Relaxed structures from a DFT study of a free-standing 1.24 nm thick (111) film of NiSi2 (Fm-3m); 12 atomic layers, both faces Si-terminated and cut 0.78 Å above the next Ni layer, with 8 H atoms/nm² adsorbed in an ordered layer on the top face

They can include metastable forms, forms that only their symmetry keeps from distorting, and reference structures, such as a clean host or a free molecule. Many lattices were held, and may come from another functional.

A film (1 H, 4 Ni and 8 Si atoms), relaxed in PBEsol:
13
Lattice="3.8064 0 0 1.9032 3.2965 0 0 0 25.9" pbc="T T F"
Si 3.806 2.109 7.599
Ni 1.903 1.012 8.296
Si 1.902 3.21 9.016
Si 1.9 1.01 10.594
Ni 1.899 3.208 11.37
Si 3.802 2.107 12.158
Si 1.898 3.206 13.705
Ni 3.801 2.103 14.5
Si 1.898 1.008 15.261
Si 3.804 2.209 16.825
Ni 1.901 1.067 17.604
Si 1.901 3.287 18.278
H 1.897 1.939 19.137

A film (1 H, 4 Ni and 8 Si atoms), relaxed in PBEsol:
13
Lattice="3.8064 0 0 1.9032 3.2965 0 0 0 25.9" pbc="T T F"
Si 3.825 2.227 7.58
Ni 1.92 1.127 8.278
Si 3.822 0.03 8.997
Si 1.912 1.143 10.576
Ni 3.814 0.047 11.352
Si 3.817 2.25 12.14
Si 3.82 0.081 13.687
Ni 3.824 2.286 14.482
Si 1.916 1.186 15.243
Si 3.729 2.238 16.806
Ni 1.864 1.162 17.586
Si 3.747 0.053 18.263
H 1.12 0.732 19.11

A film (1 H, 4 Ni and 8 Si atoms), relaxed in PBEsol:
13
Lattice="3.8064 0 0 1.9032 3.2965 0 0 0 25.9" pbc="T T F"
Si 3.822 2.2 7.616
Ni 1.919 1.101 8.321
Si 0.015 0.002 9.026
Si 1.919 1.101 10.613
Ni 0.015 0.002 11.385
Si 3.822 2.2 12.142
Si 0.015 0.002 13.725
Ni 3.822 2.2 14.46
Si 1.919 1.101 15.208
Si 3.822 2.2 16.894
Ni 1.919 1.101 17.436
Si 0.015 0.002 18.295
H 0.015 0.002 19.8

A film (1 H, 4 Ni and 8 Si atoms), relaxed in r2SCAN:
13
Lattice="3.8064 0 0 1.9032 3.2965 0 0 0 25.9" pbc="T T F"
Si 3.822 2.2 7.627
Ni 1.919 1.101 8.337
Si 0.015 0.002 9.016
Si 1.919 1.101 10.613
Ni 0.015 0.002 11.389
Si 3.822 2.2 12.141
Si 0.015 0.002 13.726
Ni 3.822 2.2 14.451
Si 1.919 1.101 15.21
Si 3.822 2.2 16.917
Ni 1.919 1.101 17.429
Si 0.015 0.002 18.288
H 0.015 0.002 19.778
